Relaxed structures from a DFT study of a Si dangling bond (backed by three C) near the interface of SiO2 on the polar faces of 4H-SiC

They can include metastable forms and reference structures, such as a clean host or a free molecule. Learned potentials proposed many of the starting structures, and made any amorphous part.

A reaction's end (C91H8O63Si120), relaxed in r2SCAN:
282
Lattice="11.0972 0 0 -0.4268 11.089 0 -0.8096 0.6209 25.9901" pbc="T T T"
C 4.059 4.636 0.497
C 4.93 1.635 0.64
C 3.168 7.626 0.619
C 7.959 1.042 0.728
C 0.97 5.302 0.72
C 6.156 6.864 0.693
C 8.274 9.028 0.693
C 10.849 0.112 0.754
C 1.884 2.383 0.751
C 10.012 3.052 0.776
C 7.031 3.89 0.769
C 9.182 6.068 0.806
C 0.181 8.29 0.795
C 5.302 9.816 0.775
C 2.316 10.561 0.75
Si 3.624 2.899 1.226
Si 2.752 5.854 1.163
Si 6.594 2.176 1.339
Si 5.736 5.131 1.286
Si 7.852 7.322 1.344
Si 4.875 8.086 1.325
Si 1.894 8.819 1.335
Si 7.032 10.322 1.262
Si 1.457 0.662 1.371
Si 0.604 3.58 1.375
Si 8.736 4.318 1.381
Si -0.227 6.586 1.427
Si 9.981 9.5 1.368
Si 4.032 11.043 1.354
Si 9.632 1.365 1.486
C 2.749 5.844 3.119
C 6.593 2.152 3.227
C 3.619 2.899 3.156
C 5.727 5.112 3.188
C 7.875 7.32 3.227
C 4.877 8.072 3.21
C 1.904 8.806 3.225
C 7.033 10.312 3.184
C 4.033 11.036 3.234
C 1.467 0.669 3.252
C 9.601 1.389 3.322
C 0.618 3.61 3.255
C 8.735 4.357 3.255
C -0.222 6.573 3.282
C 9.999 9.522 3.251
Si 3.183 1.179 3.849
Si 5.309 3.387 3.835
Si 2.34 4.127 3.815
Si 7.437 5.595 3.847
Si 4.447 6.341 3.818
Si 1.496 7.073 3.846
Si 6.59 8.571 3.83
Si 6.17 0.429 3.853
Si 0.21 1.897 3.914
Si 8.298 2.633 3.882
Si 10.445 4.845 3.885
Si 9.581 7.805 3.882
Si 3.605 9.307 3.859
Si 0.618 10.027 3.874
Si 8.725 10.752 3.891
C 6.169 0.418 5.747
C 5.313 3.381 5.737
C 2.343 4.127 5.73
C 7.442 5.597 5.74
C 4.453 6.343 5.725
C 1.493 7.074 5.744
C 6.588 8.566 5.732
C 3.183 1.174 5.753
C 0.201 1.9 5.79
C 8.297 2.633 5.764
C 10.443 4.852 5.765
C 9.584 7.808 5.766
C 3.606 9.304 5.755
C 0.621 10.031 5.77
C 8.724 10.756 5.773
Si 1.481 0.67 6.4
Si 9.579 1.398 6.382
Si 6.586 2.139 6.372
Si 3.613 2.894 6.381
Si 0.641 3.632 6.38
Si 8.729 4.363 6.369
Si 5.73 5.111 6.356
Si 2.762 5.846 6.382
Si -0.216 6.58 6.371
Si 7.864 7.328 6.36
Si 4.882 8.067 6.368
Si 1.906 8.799 6.388
Si 10.01 9.533 6.396
Si 7.014 10.279 6.39
Si 4.036 11.027 6.386
C 8.734 4.362 8.247
C 5.729 5.112 8.241
C -0.212 6.587 8.25
C 7.861 7.335 8.237
C 1.479 0.674 8.29
C 9.578 1.396 8.255
C 6.583 2.129 8.255
C 3.615 2.887 8.281
C 0.647 3.636 8.261
C 2.76 5.845 8.285
C 4.883 8.065 8.266
C 1.904 8.8 8.281
C 10.01 9.54 8.281
C 7.013 10.283 8.283
C 4.034 11.022 8.283
Si 6.998 3.859 8.836
Si 9.163 6.119 8.833
Si 7.876 0.921 8.913
Si 4.885 1.652 8.935
Si 1.912 2.406 8.924
Si 10.042 3.111 8.851
Si 4.037 4.609 8.918
Si 1.052 5.355 8.922
Si 6.162 6.832 8.886
Si 3.183 7.572 8.925
Si 0.195 8.306 8.907
Si 8.295 9.05 8.902
Si 5.308 9.786 8.92
Si 2.33 10.525 8.92
Si -0.664 11.271 8.907
C 10.059 3.101 10.713
C 6.998 3.847 10.688
C 9.164 6.128 10.683
C 7.882 0.924 10.824
C 1.912 2.417 10.83
C 4.045 4.608 10.825
C 1.053 5.358 10.843
C 6.159 6.829 10.784
C 3.183 7.577 10.839
C 0.183 8.306 10.799
C 8.29 9.049 10.798
C 5.307 9.783 10.825
C 2.322 10.525 10.808
C -0.668 11.282 10.8
C 4.887 1.647 10.864
Si 8.744 4.362 11.111
Si 1.473 0.684 11.409
Si 5.784 5.086 11.386
Si -0.255 6.584 11.431
Si 7.872 7.303 11.387
Si 10.004 9.553 11.401
Si 7.016 10.283 11.441
Si 9.59 1.433 11.455
Si 6.612 2.162 11.452
Si 3.61 2.894 11.497
Si 0.61 3.632 11.465
Si 2.773 5.852 11.462
Si 4.895 8.061 11.468
Si 1.874 8.799 11.453
Si 4.018 10.994 11.48
C 8.771 4.343 12.836
C 1.47 0.707 13.267
C 5.878 5.049 13.266
C 2.97 5.715 13.339
C -0.332 6.574 13.329
C 7.857 7.278 13.285
C 1.83 8.824 13.32
C 9.991 9.58 13.274
C 7.011 10.286 13.33
C 9.588 1.465 13.438
C 6.633 2.168 13.386
C 0.582 3.646 13.419
C 4.902 8.045 13.412
C 4.017 10.962 13.401
C 3.61 2.879 13.459
Si 7.664 5.432 13.805
Si 9.519 7.843 13.847
Si 8.367 2.885 13.89
Si 10.21 4.814 13.88
Si 4.669 6.265 13.922
Si 0.591 10.099 13.888
Si 8.712 10.798 13.94
Si 6.161 0.425 13.968
Si 3.171 1.126 13.965
Si 0.226 1.899 14.003
Si 5.368 3.394 13.969
Si 6.632 8.543 13.971
Si 3.525 9.206 14.043
Si 2.292 4.131 14.051
H 2.45 6.421 14.059
Si 1.066 7.364 14.337
C 8.727 4.408 15.163
O 9.47 7.969 15.482
O 0.631 10.255 15.539
O 6.045 0.444 15.585
O 2.958 1.024 15.598
O 5.513 3.614 15.602
O 4.859 6.165 15.558
O 6.944 8.596 15.607
O 8.703 10.548 15.575
O 0.439 1.701 15.667
O 2.038 4.458 15.653
O 3.329 8.973 15.668
Si 8.44 9.042 16.147
Si 1.526 0.572 16.235
H 8.697 4.449 16.249
Si 5.208 4.907 16.534
Si 6.208 0.751 17.148
H 10.394 1.777 17.099
Si 2.408 5.134 17.089
O 2.438 6.746 17.067
Si 3.054 8.247 17.108
O 7.435 1.788 17.319
O 3.894 4.587 17.419
O 4.873 1.463 17.749
O 6.296 5.263 17.669
O 8.728 8.981 17.711
O 1.651 0.429 17.835
O 4.514 8.178 17.796
O 10.003 1.533 17.95
O 6.059 10.406 17.866
O 2.061 9.102 18.063
O 1.503 4.58 18.312
Si 8.595 2.159 18.384
O 8.72 3.78 18.52
Si 5.557 9.065 18.636
O 8.939 6.494 18.698
Si 8.373 7.997 18.942
Si 1.465 10.328 18.94
O 6.76 8.063 19.042
Si 4.549 2.217 19.152
O 2.988 2.607 19.281
Si 5.886 5.036 19.263
O 5.486 3.482 19.428
Si 8.7 5.086 19.483
Si 1.878 3.711 19.645
O 0.047 10.028 19.644
H 4.836 5.937 19.725
O 8.148 1.455 19.774
O 4.843 9.552 19.987
O 7.23 5.232 20.148
O 0.521 3.007 20.187
O 2.494 10.663 20.17
O 4.958 1.16 20.295
O 9.029 8.6 20.277
O 9.805 4.884 20.637
Si 4.046 10.762 20.675
Si 10.078 9.702 20.815
O 2.428 4.665 20.867
Si 8.659 1.177 21.276
Si -0.52 3.612 21.287
O 9.245 10.998 21.313
O 9.514 2.489 21.719
O 1.049 6.71 21.747
O -0.238 9.035 22.069
O 7.341 0.941 22.209
Si 1.649 5.259 22.167
O 4.511 10.669 22.227
O 0.409 4.227 22.489
Si 0.19 7.647 22.751
Si 5.616 11.526 23.065
O 9.963 6.802 23.197
O 2.531 5.521 23.5
O 5.217 1.573 23.832
O 1.139 7.924 24.042
O 8.833 4.464 24.093
O 4.102 3.703 24.217
O 9.766 2.035 24.309
O 5.08 5.991 24.306
O 3.934 8.182 24.263
O 6.676 8.248 24.272
O 2.388 10.119 24.329
O 8.707 10.378 24.326
O 6.158 10.654 24.301
O -0.002 11.237 24.326
O 2.617 1.587 24.361
Si 9.59 5.882 24.466
Si 3.676 5.181 24.6
Si 4.07 2.208 24.747
Si 5.32 7.515 24.814
Si 2.44 8.564 24.76
Si 7.314 9.673 24.83
Si 1.497 11.321 24.898
Si 9.631 11.628 24.88
Si 8.798 3.125 25.038
O 7.446 2.142 25.319
O -0.093 5.668 25.279
O 8.549 6.768 25.348
H 0.993 3.015 25.646
H 6.253 4.499 25.665
H -0.647 8.863 25.689
H 4.46 10.448 25.672

A reaction's end (C91H8O63Si120), relaxed in r2SCAN:
282
Lattice="11.0972 0 0 -0.4268 11.089 0 -0.8096 0.6209 25.9901" pbc="T T T"
C 4.062 4.633 0.499
C 4.933 1.632 0.641
C 3.172 7.623 0.622
C 7.963 1.039 0.73
C 0.973 5.299 0.722
C 6.16 6.861 0.694
C 8.278 9.025 0.695
C 10.852 0.109 0.756
C 1.887 2.379 0.752
C 10.015 3.049 0.778
C 7.035 3.887 0.771
C 9.185 6.064 0.808
C 0.185 8.286 0.796
C 5.305 9.814 0.776
C 2.319 10.557 0.751
Si 3.627 2.896 1.227
Si 2.755 5.851 1.164
Si 6.598 2.172 1.341
Si 5.74 5.128 1.287
Si 7.856 7.319 1.345
Si 4.879 8.083 1.327
Si 1.897 8.816 1.336
Si 7.035 10.318 1.264
Si 1.46 0.658 1.372
Si 0.607 3.576 1.377
Si 8.739 4.315 1.383
Si -0.224 6.583 1.429
Si 9.985 9.497 1.37
Si 4.035 11.04 1.355
Si 9.635 1.362 1.488
C 2.752 5.841 3.12
C 6.596 2.148 3.229
C 3.621 2.896 3.156
C 5.73 5.109 3.189
C 7.878 7.316 3.229
C 4.88 8.069 3.211
C 1.906 8.802 3.226
C 7.036 10.308 3.186
C 4.036 11.033 3.235
C 1.469 0.665 3.254
C 9.604 1.385 3.324
C 0.62 3.606 3.256
C 8.738 4.353 3.257
C -0.22 6.569 3.283
C 10.002 9.518 3.253
Si 3.186 1.175 3.85
Si 5.311 3.384 3.835
Si 2.342 4.123 3.816
Si 7.44 5.591 3.849
Si 4.45 6.338 3.818
Si 1.498 7.069 3.847
Si 6.594 8.568 3.832
Si 6.173 0.425 3.854
Si 0.212 1.893 3.915
Si 8.3 2.63 3.885
Si 10.447 4.842 3.887
Si 9.584 7.801 3.885
Si 3.608 9.304 3.859
Si 0.62 10.023 3.875
Si 8.729 10.748 3.894
C 6.172 0.413 5.748
C 5.314 3.377 5.737
C 2.344 4.123 5.729
C 7.444 5.593 5.741
C 4.455 6.341 5.723
C 1.494 7.071 5.745
C 6.593 8.562 5.733
C 3.185 1.169 5.753
C 0.203 1.896 5.791
C 8.3 2.629 5.766
C 10.445 4.848 5.768
C 9.587 7.804 5.769
C 3.608 9.301 5.755
C 0.623 10.027 5.771
C 8.727 10.752 5.777
Si 1.483 0.666 6.401
Si 9.581 1.393 6.385
Si 6.587 2.134 6.372
Si 3.613 2.89 6.38
Si 0.642 3.628 6.381
Si 8.73 4.359 6.372
Si 5.731 5.108 6.355
Si 2.763 5.842 6.38
Si -0.214 6.576 6.375
Si 7.867 7.324 6.363
Si 4.886 8.064 6.367
Si 1.908 8.796 6.389
Si 10.014 9.528 6.401
Si 7.018 10.275 6.393
Si 4.038 11.023 6.385
C 5.728 5.111 8.236
C 7.866 7.33 8.242
C 1.479 0.669 8.291
C 9.58 1.39 8.259
C 6.583 2.125 8.254
C 3.613 2.884 8.279
C 0.646 3.63 8.262
C 8.734 4.358 8.251
C 2.76 5.842 8.28
C -0.21 6.581 8.255
C 4.888 8.064 8.263
C 1.907 8.796 8.282
C 10.015 9.532 8.288
C 7.017 10.278 8.286
C 4.036 11.02 8.282
Si 6.992 3.857 8.832
Si 9.166 6.113 8.841
Si 7.875 0.917 8.915
Si 4.883 1.652 8.933
Si 1.91 2.4 8.926
Si 10.042 3.106 8.854
Si 4.035 4.606 8.913
Si 1.056 5.348 8.921
Si 6.164 6.83 8.886
Si 3.191 7.566 8.917
Si 0.202 8.297 8.917
Si 8.299 9.044 8.908
Si 5.311 9.784 8.92
Si 2.333 10.523 8.918
Si -0.662 11.264 8.913
C 10.053 3.095 10.716
C 6.982 3.846 10.68
C 9.169 6.118 10.696
C 7.878 0.923 10.827
C 1.905 2.408 10.834
C 4.038 4.607 10.813
C 1.059 5.344 10.839
C 6.163 6.828 10.783
C 3.198 7.57 10.822
C 0.2 8.291 10.818
C 8.297 9.043 10.806
C 5.311 9.787 10.825
C 2.328 10.524 10.804
C -0.668 11.27 10.806
C 4.878 1.653 10.861
Si 8.728 4.349 11.105
Si 1.472 0.672 11.417
Si 6.601 2.163 11.447
Si 5.768 5.087 11.383
Si -0.239 6.558 11.435
Si 7.874 7.296 11.396
Si 1.909 8.794 11.44
Si 10.015 9.539 11.411
Si 7.021 10.281 11.445
Si 9.587 1.424 11.458
Si 3.598 2.904 11.497
Si 0.605 3.622 11.466
Si 2.776 5.852 11.465
Si 4.903 8.064 11.464
Si 4.022 11.004 11.474
C 8.695 4.299 12.827
C 1.47 0.672 13.276
C 5.819 5.067 13.264
C 2.839 5.856 13.347
C -0.461 6.469 13.323
C 7.85 7.269 13.293
C 1.92 8.827 13.303
C 10.016 9.547 13.284
C 7.021 10.283 13.335
C 9.579 1.449 13.439
C 6.601 2.169 13.383
C 0.557 3.633 13.424
C 4.916 8.067 13.411
C 4.03 11.006 13.398
C 3.571 2.925 13.461
Si 7.617 5.419 13.802
Si 8.32 2.851 13.889
Si 10.128 4.725 13.863
Si 4.591 6.293 13.918
Si 9.518 7.823 13.863
Si 0.625 10.034 13.91
Si 8.73 10.777 13.943
Si 6.171 0.435 13.97
Si 3.156 1.156 13.967
Si 0.224 1.873 14.003
Si 5.332 3.408 13.967
Si 6.643 8.537 13.976
Si 3.594 9.273 14.038
Si 2.249 4.215 14.05
H 0.281 6.617 14.231
Si 1.804 7.193 14.237
C 8.674 4.366 15.157
O 9.499 7.947 15.495
O 6.058 0.441 15.587
O 2.958 1.032 15.6
O 5.491 3.624 15.6
O 4.818 6.173 15.553
O 6.965 8.585 15.611
O 0.672 10.215 15.556
O 8.727 10.529 15.578
O 0.427 1.663 15.665
O 2.008 4.481 15.671
O 3.376 9.006 15.669
Si 1.532 0.553 16.235
H 8.656 4.407 16.242
Si 8.464 9.023 16.152
Si 5.188 4.92 16.527
H 10.394 1.748 17.102
Si 2.397 5.157 17.104
O 2.438 6.772 17.112
Si 3.081 8.266 17.114
Si 6.217 0.751 17.151
O 7.439 1.794 17.32
O 3.881 4.599 17.422
O 6.285 5.279 17.653
O 8.742 8.974 17.717
O 1.649 0.436 17.837
O 4.877 1.453 17.752
O 4.541 8.181 17.794
O 6.08 10.409 17.869
O 10.004 1.523 17.958
O 2.099 9.133 18.066
O 1.497 4.596 18.329
Si 8.599 2.158 18.387
O 8.728 3.78 18.516
Si 5.575 9.072 18.642
O 8.948 6.491 18.7
Si 8.386 7.995 18.95
Si 1.477 10.342 18.947
Si 4.553 2.221 19.147
O 6.774 8.071 19.06
Si 5.886 5.043 19.25
O 2.991 2.613 19.276
O 5.491 3.487 19.408
Si 8.704 5.084 19.482
O 0.061 10.024 19.647
Si 1.881 3.716 19.65
H 4.837 5.941 19.722
O 8.149 1.461 19.779
O 4.844 9.565 19.982
O 7.23 5.233 20.135
O 0.527 3.007 20.192
O 2.498 10.682 20.18
O 4.963 1.174 20.3
O 9.047 8.593 20.283
O 9.803 4.879 20.642
Si 4.053 10.775 20.677
Si 10.091 9.702 20.818
O 2.435 4.662 20.876
Si 8.666 1.176 21.278
Si -0.516 3.612 21.291
O 9.252 10.996 21.309
O 9.521 2.485 21.725
O 1.053 6.71 21.75
O -0.228 9.038 22.076
O 7.351 0.939 22.214
Si 1.653 5.259 22.172
O 4.519 10.673 22.227
O 0.411 4.228 22.493
Si 0.195 7.646 22.755
Si 5.624 11.527 23.069
O 9.967 6.802 23.199
O 2.534 5.522 23.505
O 5.224 1.574 23.835
O 1.142 7.921 24.047
O 8.837 4.462 24.095
O 4.102 3.701 24.218
O 9.77 2.033 24.312
O 5.084 5.988 24.308
O 3.938 8.18 24.265
O 6.68 8.245 24.274
O 2.392 10.116 24.33
O 8.71 10.376 24.327
O 6.162 10.652 24.304
O 0.002 11.235 24.328
O 2.622 1.583 24.362
Si 9.594 5.88 24.467
Si 3.679 5.179 24.603
Si 4.074 2.206 24.748
Si 5.324 7.512 24.816
Si 2.444 8.56 24.763
Si 7.318 9.67 24.832
Si 1.501 11.318 24.899
Si 9.635 11.625 24.882
Si 8.802 3.123 25.04
O 7.45 2.139 25.32
O -0.09 5.665 25.281
O 8.551 6.765 25.349
H 0.995 3.012 25.647
H 6.257 4.496 25.666
H -0.645 8.86 25.691
H 4.464 10.445 25.674

A reaction's end (C91H8O63Si120), relaxed in r2SCAN:
282
Lattice="11.0972 0 0 -0.4268 11.089 0 -0.8096 0.6209 25.9901" pbc="T T T"
C 4.061 4.633 0.499
C 4.932 1.632 0.641
C 3.17 7.623 0.621
C 7.96 1.039 0.729
C 0.972 5.299 0.721
C 6.158 6.861 0.694
C 8.276 9.025 0.695
C 10.85 0.11 0.755
C 1.885 2.38 0.752
C 10.013 3.05 0.778
C 7.032 3.888 0.771
C 9.183 6.065 0.807
C 0.183 8.287 0.795
C 5.303 9.814 0.776
C 2.317 10.558 0.751
Si 3.625 2.896 1.227
Si 2.754 5.851 1.164
Si 6.596 2.173 1.341
Si 5.738 5.128 1.288
Si 7.853 7.319 1.345
Si 4.877 8.083 1.326
Si 1.895 8.816 1.336
Si 7.033 10.319 1.263
Si 1.459 0.659 1.372
Si 0.605 3.577 1.376
Si 8.737 4.316 1.383
Si -0.226 6.583 1.428
Si 9.983 9.497 1.37
Si 4.033 11.041 1.355
Si 9.633 1.363 1.487
C 2.751 5.841 3.12
C 6.594 2.149 3.229
C 3.62 2.896 3.157
C 5.728 5.11 3.189
C 7.875 7.317 3.228
C 4.878 8.07 3.211
C 1.905 8.803 3.225
C 7.034 10.31 3.185
C 4.034 11.034 3.235
C 1.468 0.666 3.253
C 9.602 1.386 3.323
C 0.619 3.607 3.256
C 8.736 4.354 3.256
C -0.222 6.57 3.282
C 10 9.519 3.252
Si 5.31 3.385 3.837
Si 2.34 4.124 3.815
Si 7.438 5.592 3.849
Si 4.448 6.339 3.818
Si 1.497 7.07 3.845
Si 6.591 8.569 3.831
Si 6.171 0.427 3.855
Si 3.184 1.177 3.851
Si 0.21 1.894 3.914
Si 8.298 2.631 3.884
Si 10.445 4.842 3.886
Si 9.582 7.802 3.883
Si 3.606 9.305 3.859
Si 0.619 10.024 3.874
Si 8.726 10.749 3.892
C 6.17 0.416 5.749
C 5.313 3.379 5.739
C 2.343 4.124 5.729
C 7.442 5.594 5.742
C 4.454 6.342 5.724
C 1.493 7.072 5.743
C 6.59 8.564 5.732
C 3.184 1.171 5.755
C 0.201 1.896 5.79
C 8.297 2.63 5.766
C 10.443 4.848 5.766
C 9.585 7.806 5.766
C 3.607 9.302 5.755
C 0.622 10.028 5.77
C 8.724 10.754 5.774
Si 1.482 0.667 6.4
Si 9.579 1.394 6.384
Si 6.586 2.137 6.375
Si 3.613 2.892 6.383
Si 0.64 3.627 6.379
Si 8.728 4.36 6.37
Si 5.73 5.11 6.358
Si 2.763 5.843 6.379
Si -0.216 6.577 6.369
Si 7.865 7.326 6.361
Si 4.885 8.066 6.368
Si 1.907 8.797 6.387
Si 10.011 9.531 6.396
Si 7.015 10.277 6.393
Si 4.037 11.025 6.387
C 8.731 4.358 8.249
C 5.727 5.112 8.243
C -0.213 6.582 8.247
C 7.862 7.333 8.238
C 1.479 0.671 8.291
C 9.577 1.392 8.257
C 6.582 2.128 8.259
C 3.614 2.886 8.284
C 0.644 3.629 8.258
C 2.759 5.842 8.279
C 4.887 8.065 8.265
C 1.907 8.798 8.278
C 10.011 9.536 8.281
C 7.015 10.28 8.286
C 4.035 11.021 8.285
Si 6.993 3.859 8.84
Si 9.162 6.115 8.83
Si 7.874 0.919 8.917
Si 4.883 1.653 8.94
Si 1.91 2.402 8.926
Si 10.039 3.108 8.853
Si 4.034 4.609 8.919
Si 1.053 5.347 8.912
Si 6.164 6.832 8.891
Si 3.189 7.567 8.918
Si 0.198 8.302 8.903
Si 8.297 9.047 8.905
Si 5.309 9.785 8.923
Si 2.332 10.524 8.917
Si -0.664 11.267 8.91
C 10.05 3.097 10.716
C 6.984 3.85 10.692
C 9.162 6.121 10.68
C 7.878 0.924 10.829
C 1.907 2.411 10.833
C 4.037 4.611 10.828
C 1.051 5.345 10.824
C 6.166 6.831 10.789
C 3.192 7.569 10.825
C 0.193 8.297 10.795
C 8.296 9.047 10.802
C 5.309 9.785 10.829
C 2.327 10.525 10.806
C -0.668 11.276 10.803
C 4.88 1.652 10.87
Si 8.732 4.356 11.111
Si 1.472 0.676 11.416
Si 5.771 5.094 11.397
Si -0.258 6.563 11.405
Si 7.881 7.301 11.397
Si 1.896 8.801 11.426
Si 10.013 9.544 11.405
Si 7.02 10.281 11.447
Si 9.587 1.427 11.459
Si 6.605 2.165 11.457
Si 3.6 2.902 11.505
Si 0.603 3.623 11.463
Si 2.764 5.845 11.461
Si 4.901 8.061 11.47
Si 4.021 10.999 11.484
C 8.738 4.34 12.836
C 1.476 0.678 13.274
C 5.814 5.082 13.279
C -0.286 6.536 13.309
C 7.9 7.273 13.295
C 1.877 8.798 13.302
C 10.015 9.56 13.275
C 7.02 10.281 13.337
C 9.584 1.454 13.439
C 6.619 2.177 13.392
C 0.564 3.627 13.418
C 2.782 5.86 13.368
C 4.918 8.056 13.415
C 4.019 10.981 13.407
C 3.582 2.922 13.469
Si 7.635 5.44 13.811
Si 8.355 2.88 13.894
Si 10.194 4.795 13.864
Si 4.553 6.3 13.934
Si 1.42 7.074 13.907
Si 9.595 7.817 13.861
Si 0.617 10.047 13.897
Si 8.728 10.779 13.941
Si 6.168 0.429 13.973
Si 3.163 1.148 13.971
Si 0.225 1.875 14.003
Si 5.346 3.413 13.972
Si 6.661 8.528 13.975
Si 3.555 9.217 14.041
Si 2.246 4.196 14.052
C 8.718 4.409 15.162
H 1.26 7.149 15.354
O 9.536 7.951 15.493
O 0.671 10.215 15.545
O 6.054 0.432 15.59
O 2.959 1.029 15.604
O 5.508 3.624 15.606
O 4.788 6.164 15.565
O 6.986 8.568 15.61
O 8.733 10.525 15.575
O 0.43 1.663 15.665
O 1.993 4.481 15.67
O 3.325 8.943 15.66
Si 8.485 9.014 16.144
Si 1.532 0.548 16.233
H 8.698 4.45 16.247
Si 5.183 4.913 16.532
H 10.395 1.749 17.1
Si 2.396 5.132 17.109
O 2.439 6.749 17.108
Si 3.079 8.244 17.12
Si 6.216 0.748 17.152
O 7.442 1.787 17.317
O 3.877 4.568 17.422
O 6.274 5.282 17.662
O 8.752 8.966 17.713
O 4.879 1.456 17.751
O 4.543 8.174 17.789
O 1.225 11.508 17.834
O 6.076 10.407 17.874
O 10.008 1.525 17.959
O 2.094 9.108 18.074
O 1.496 4.578 18.335
Si 8.6 2.155 18.386
O 8.722 3.777 18.517
Si 5.575 9.065 18.641
O 8.948 6.485 18.7
Si 8.389 7.99 18.946
Si 1.477 10.328 18.946
O 6.777 8.067 19.054
Si 4.554 2.215 19.151
O 2.991 2.6 19.288
Si 5.882 5.039 19.259
O 5.489 3.483 19.419
Si 8.702 5.079 19.484
O 0.06 10.017 19.647
Si 1.88 3.701 19.659
H 4.832 5.934 19.732
O 8.149 1.456 19.777
O 4.841 9.549 19.983
O 7.229 5.231 20.14
O 0.525 2.994 20.202
O 2.499 10.672 20.178
O 4.969 1.16 20.296
O 9.046 8.588 20.282
O 9.803 4.872 20.642
Si 4.054 10.763 20.676
Si 10.089 9.697 20.817
O 2.431 4.654 20.881
Si 8.663 1.17 21.277
Si -0.519 3.605 21.296
O 9.25 10.992 21.307
O 9.515 2.481 21.727
O 1.051 6.705 21.75
O -0.229 9.035 22.076
O 7.347 0.932 22.211
Si 1.649 5.254 22.175
O 4.518 10.665 22.227
O 0.406 4.225 22.497
Si 0.194 7.644 22.755
Si 5.62 11.523 23.068
O 9.965 6.801 23.198
O 2.53 5.517 23.508
O 5.219 1.571 23.83
O 1.141 7.919 24.045
O 8.833 4.462 24.094
O 4.105 3.701 24.218
O 9.767 2.033 24.313
O 5.081 5.989 24.307
O 3.936 8.181 24.264
O 6.678 8.246 24.273
O 2.389 10.116 24.329
O 8.708 10.376 24.327
O 6.16 10.653 24.306
O -0.001 11.236 24.327
O 2.619 1.584 24.361
Si 9.591 5.879 24.466
Si 3.678 5.178 24.604
Si 4.073 2.205 24.747
Si 5.322 7.512 24.816
Si 2.442 8.561 24.762
Si 7.316 9.67 24.832
Si 1.499 11.318 24.898
Si 9.633 11.626 24.881
Si 8.799 3.123 25.04
O 7.446 2.141 25.32
O -0.092 5.665 25.28
O 8.55 6.766 25.349
H 0.994 3.013 25.647
H 6.255 4.496 25.666
H -0.646 8.861 25.69
H 4.461 10.446 25.674
